Relaxed surfaces of VTa3P4 (P63/mmc)

Miller indices refer to the conventional cell with roughly a = 3.3 Å, c = 25.9 Å. A slab's termination, or an adsorbate's site, needn't be the most stable one. Unless it was free, the lattice is the bulk crystal's, which may come from another functional.

A (10-18) slab with N added as an adsorbate (1 N, 64 P, 48 Ta and 16 V atoms), relaxed in RPBE with the first 64 atoms held:
129
Lattice="6.6117 0 0 0 34.9154 0 0 0 22.2654" pbc="T T F"
P 1.653 15.605 6.243
P 4.959 15.605 6.243
P 0 20.006 6.19
P 3.306 20.006 6.19
P 1.653 24.448 6.157
P 4.959 24.448 6.157
P 0 11.235 6.349
P 3.306 11.235 6.349
Ta 0 5.094 6.749
Ta 3.306 5.094 6.749
Ta 1.653 18.186 6.742
Ta 4.959 18.186 6.742
Ta 0 22.604 6.689
Ta 3.306 22.604 6.689
Ta 1.653 0.637 6.801
Ta 4.959 0.637 6.801
P 1.653 3.162 6.805
P 4.959 3.162 6.805
P 0 7.601 6.775
P 3.306 7.601 6.775
V 1.653 9.526 6.813
V 4.959 9.526 6.813
Ta 0 13.787 6.812
Ta 3.306 13.787 6.812
P 0 33.646 6.833
P 3.306 33.646 6.833
V 1.653 26.86 6.853
V 4.959 26.86 6.853
P 1.653 29.24 6.888
P 4.959 29.24 6.888
Ta 0 31.125 6.869
Ta 3.306 31.125 6.869
P 1.653 21.895 8.416
P 4.959 21.895 8.416
P 0 26.323 8.361
P 3.306 26.323 8.361
P 1.653 13.043 8.524
P 4.959 13.043 8.524
P 0 17.47 8.469
P 3.306 17.47 8.469
Ta 1.653 6.966 8.747
Ta 4.959 6.966 8.747
Ta 1.653 24.424 8.747
Ta 4.959 24.424 8.747
Ta 0 2.538 8.802
Ta 3.306 2.538 8.802
V 0 11.267 8.802
V 3.306 11.267 8.802
Ta 0 19.996 8.802
Ta 3.306 19.996 8.802
V 0 28.724 8.802
V 3.306 28.724 8.802
Ta 1.653 15.568 8.858
Ta 4.959 15.568 8.858
Ta 1.653 33.025 8.857
Ta 4.959 33.025 8.857
P 0 5.063 9.136
P 3.306 5.063 9.136
P 1.653 9.491 9.081
P 4.959 9.491 9.081
P 1.653 0.638 9.189
P 4.959 0.638 9.189
P 0 31.126 9.244
P 3.306 31.126 9.244
P 1.653 28.214 10.456
P 4.959 28.214 10.456
P 3.306 14.872 10.642
P 0 23.748 10.556
P 3.306 23.777 10.56
P 0 14.871 10.654
P 1.649 19.332 10.659
P 4.963 19.332 10.659
Ta 0 8.817 10.944
Ta 3.306 8.817 10.944
Ta 0 0.013 11.033
Ta 3.306 0.012 11.032
Ta 1.653 4.413 11.006
Ta 4.959 4.413 11.006
V 1.654 13.129 11.02
V 4.958 13.129 11.02
Ta 1.682 21.853 11.013
Ta 4.93 21.853 11.013
Ta 0 26.303 10.981
Ta 3.306 26.313 10.97
Ta 0 17.416 11.063
Ta 3.306 17.396 11.052
V 1.649 30.664 11.118
V 4.963 30.664 11.118
P 0 2.504 11.347
P 3.306 2.504 11.346
P 1.653 6.905 11.299
P 4.958 6.905 11.299
P 0 11.317 11.26
P 3.306 11.314 11.261
P 1.653 33.023 11.385
P 4.959 33.023 11.385
P 0 21.39 12.816
Ta 1.655 28.209 12.842
Ta 4.957 28.209 12.842
V 0 14.842 12.939
V 3.306 14.825 12.926
P 1.661 16.74 12.929
P 4.951 16.74 12.929
P 0 30.104 12.939
P 3.306 30.1 12.935
V 0 32.464 12.883
V 3.306 32.46 12.883
Ta 0 6.211 13.039
Ta 3.306 6.212 13.04
Ta 1.651 10.595 12.976
Ta 4.961 10.595 12.976
Ta 3.306 23.723 12.958
Ta 0 23.823 12.959
P 1.688 25.69 12.972
P 4.924 25.69 12.972
Ta 1.654 1.807 13.084
Ta 4.958 1.807 13.084
P 3.306 21.21 13.138
Ta 1.464 19.269 13.219
Ta 5.148 19.269 13.219
P 1.644 13.145 13.449
P 4.967 13.145 13.449
P 0 8.778 13.549
P 1.654 4.394 13.605
P 4.958 4.394 13.605
P 3.306 8.781 13.55
P 0 34.877 13.611
P 3.306 34.875 13.61
N 0 19.035 14.46

A (10-18) slab (64 P, 48 Ta and 16 V atoms), relaxed in RPBE with the first 64 atoms held:
128
Lattice="6.6117 0 0 0 34.9154 0 0 0 22.2654" pbc="T T F"
P 1.653 15.605 6.243
P 4.959 15.605 6.243
P 0 20.006 6.19
P 3.306 20.006 6.19
P 1.653 24.448 6.157
P 4.959 24.448 6.157
P 0 11.235 6.349
P 3.306 11.235 6.349
Ta 0 5.094 6.749
Ta 3.306 5.094 6.749
Ta 1.653 18.186 6.742
Ta 4.959 18.186 6.742
Ta 0 22.604 6.689
Ta 3.306 22.604 6.689
Ta 1.653 0.637 6.801
Ta 4.959 0.637 6.801
P 1.653 3.162 6.805
P 4.959 3.162 6.805
P 0 7.601 6.775
P 3.306 7.601 6.775
V 1.653 9.526 6.813
V 4.959 9.526 6.813
Ta 0 13.787 6.812
Ta 3.306 13.787 6.812
P 0 33.646 6.833
P 3.306 33.646 6.833
V 1.653 26.86 6.853
V 4.959 26.86 6.853
P 1.653 29.24 6.888
P 4.959 29.24 6.888
Ta 0 31.125 6.869
Ta 3.306 31.125 6.869
P 1.653 21.895 8.416
P 4.959 21.895 8.416
P 0 26.323 8.361
P 3.306 26.323 8.361
P 1.653 13.043 8.524
P 4.959 13.043 8.524
P 0 17.47 8.469
P 3.306 17.47 8.469
Ta 1.653 6.966 8.747
Ta 4.959 6.966 8.747
Ta 1.653 24.424 8.747
Ta 4.959 24.424 8.747
Ta 0 2.538 8.802
Ta 3.306 2.538 8.802
V 0 11.267 8.802
V 3.306 11.267 8.802
Ta 0 19.996 8.802
Ta 3.306 19.996 8.802
V 0 28.724 8.802
V 3.306 28.724 8.802
Ta 1.653 15.568 8.858
Ta 4.959 15.568 8.858
Ta 1.653 33.025 8.857
Ta 4.959 33.025 8.857
P 0 5.063 9.136
P 3.306 5.063 9.136
P 1.653 9.491 9.081
P 4.959 9.491 9.081
P 1.653 0.638 9.189
P 4.959 0.638 9.189
P 0 31.126 9.244
P 3.306 31.126 9.244
P 1.653 28.194 10.455
P 4.959 28.192 10.454
P 1.653 19.307 10.606
P 4.959 19.306 10.606
P 0 23.744 10.557
P 3.306 23.744 10.557
P 0 14.864 10.655
P 3.306 14.864 10.655
Ta 0 8.813 10.943
Ta 3.306 8.813 10.943
Ta 0 0 11.031
Ta 3.306 0 11.031
Ta 1.653 4.406 11.005
Ta 4.959 4.408 11.005
V 1.653 13.129 11.03
V 4.959 13.129 11.03
Ta 1.653 21.836 11.037
Ta 4.959 21.836 11.037
Ta 0 26.286 10.976
Ta 3.306 26.286 10.976
Ta 0 17.393 11.077
Ta 3.306 17.393 11.077
V 1.653 30.643 11.093
V 4.959 30.638 11.086
P 3.307 2.495 11.346
P 6.61 2.495 11.346
P 1.653 6.9 11.299
P 4.959 6.9 11.3
P 0 11.311 11.262
P 3.305 11.311 11.262
P 1.653 33.003 11.39
P 4.959 33.001 11.39
Ta 1.653 28.181 12.842
Ta 4.959 28.181 12.84
V 0.005 14.827 12.939
V 3.301 14.827 12.939
P -0.001 30.079 12.921
P 3.306 30.079 12.921
V 0.001 32.45 12.892
V 3.305 32.45 12.892
Ta 0.001 6.203 13.038
Ta 3.305 6.203 13.038
Ta 1.653 10.588 12.978
Ta 4.959 10.589 12.978
P 4.959 16.748 13.018
P 1.653 16.752 13.02
Ta 1.653 19.261 12.999
Ta 4.959 19.259 12.999
P 0 21.202 13.004
P 3.306 21.202 13.004
Ta -0.001 23.736 12.95
Ta 3.306 23.736 12.95
P 1.653 25.654 12.972
P 4.959 25.654 12.972
Ta 1.653 1.796 13.08
Ta 4.959 1.793 13.083
P 0 8.772 13.549
P 3.306 8.772 13.549
P 1.653 13.133 13.459
P 4.959 13.137 13.457
P 1.653 4.384 13.604
P 4.959 4.384 13.602
P 0.003 34.863 13.61
P 3.303 34.863 13.61
